Relaxed structures: MoN

A uniaxial stress strained MoN along [001]. Positive strain is tensile. The atoms and the rest of the lattice relaxed, so that the only stress is the imposed one.

MoN (Pnma), relaxed in r2SCAN (VASP):
{"group": "Pnma", "cell": {"a": 5.633, "b": 2.855, "c": 5.021}, "sites": [["Mo", "4c", 0.0017, 0.25, 0.7774], ["N", "4c", 0.2332, 0.25, 0.4177]]}

MoN (Pnma), relaxed in PBEsol (VASP):
{"group": "Pnma", "cell": {"a": 5.621, "b": 2.836, "c": 4.939}, "sites": [["Mo", "4c", 0.0007, 0.75, 0.2316], ["N", "4c", 0.2387, 0.25, 0.4163]]}

MoN (Pnma), -0.8% uniaxial strain along [001], relaxed in r2SCAN (VASP):
{"group": "Pnma", "cell": {"a": 5.646, "b": 2.859, "c": 4.982}, "sites": [["Mo", "4c", 0.0015, 0.25, 0.776], ["N", "4c", 0.2338, 0.25, 0.4167]]}

MoN (Pnma), -0.8% uniaxial strain along [001], relaxed in PBEsol (VASP):
{"group": "Pnma", "cell": {"a": 5.631, "b": 2.842, "c": 4.9}, "sites": [["Mo", "4c", 0.0009, 0.75, 0.2327], ["N", "4c", 0.2391, 0.25, 0.4152]]}

MoN (Pnma), -1.6% uniaxial strain along [001], relaxed in r2SCAN (VASP):
{"group": "Pnma", "cell": {"a": 5.659, "b": 2.863, "c": 4.941}, "sites": [["Mo", "4c", 0.0011, 0.25, 0.7746], ["N", "4c", 0.2345, 0.25, 0.4156]]}

MoN (Pnma), -1.6% uniaxial strain along [001], relaxed in PBEsol (VASP):
{"group": "Pnma", "cell": {"a": 5.645, "b": 2.846, "c": 4.861}, "sites": [["Mo", "4c", 0.0013, 0.75, 0.2345], ["N", "4c", 0.2401, 0.25, 0.414]]}

MoN (Pnma), -2.4% uniaxial strain along [001], relaxed in r2SCAN (VASP):
{"group": "Pnma", "cell": {"a": 5.67, "b": 2.869, "c": 4.901}, "sites": [["Mo", "4c", 0.0007, 0.25, 0.773], ["N", "4c", 0.2354, 0.25, 0.4143]]}

MoN (Pnma), -2.4% uniaxial strain along [001], relaxed in PBEsol (VASP):
{"group": "Pnma", "cell": {"a": 5.658, "b": 2.85, "c": 4.821}, "sites": [["Mo", "4c", 0.0017, 0.75, 0.2363], ["N", "4c", 0.241, 0.25, 0.4129]]}

MoN (Pnma), -2.4% uniaxial strain along [001], other dimensions held, relaxed in r2SCAN (VASP):
{"group": "Pnma", "cell": {"a": 5.633, "b": 2.855, "c": 4.901}, "sites": [["Mo", "4c", 0.001, 0.25, 0.7731], ["N", "4c", 0.2349, 0.25, 0.415]]}

MoN (Pnma), -2.4% uniaxial strain along [001], other dimensions held, relaxed in PBEsol (VASP):
{"group": "Pnma", "cell": {"a": 5.62, "b": 2.836, "c": 4.821}, "sites": [["Mo", "4c", 0.0013, 0.75, 0.2359], ["N", "4c", 0.2407, 0.25, 0.4135]]}
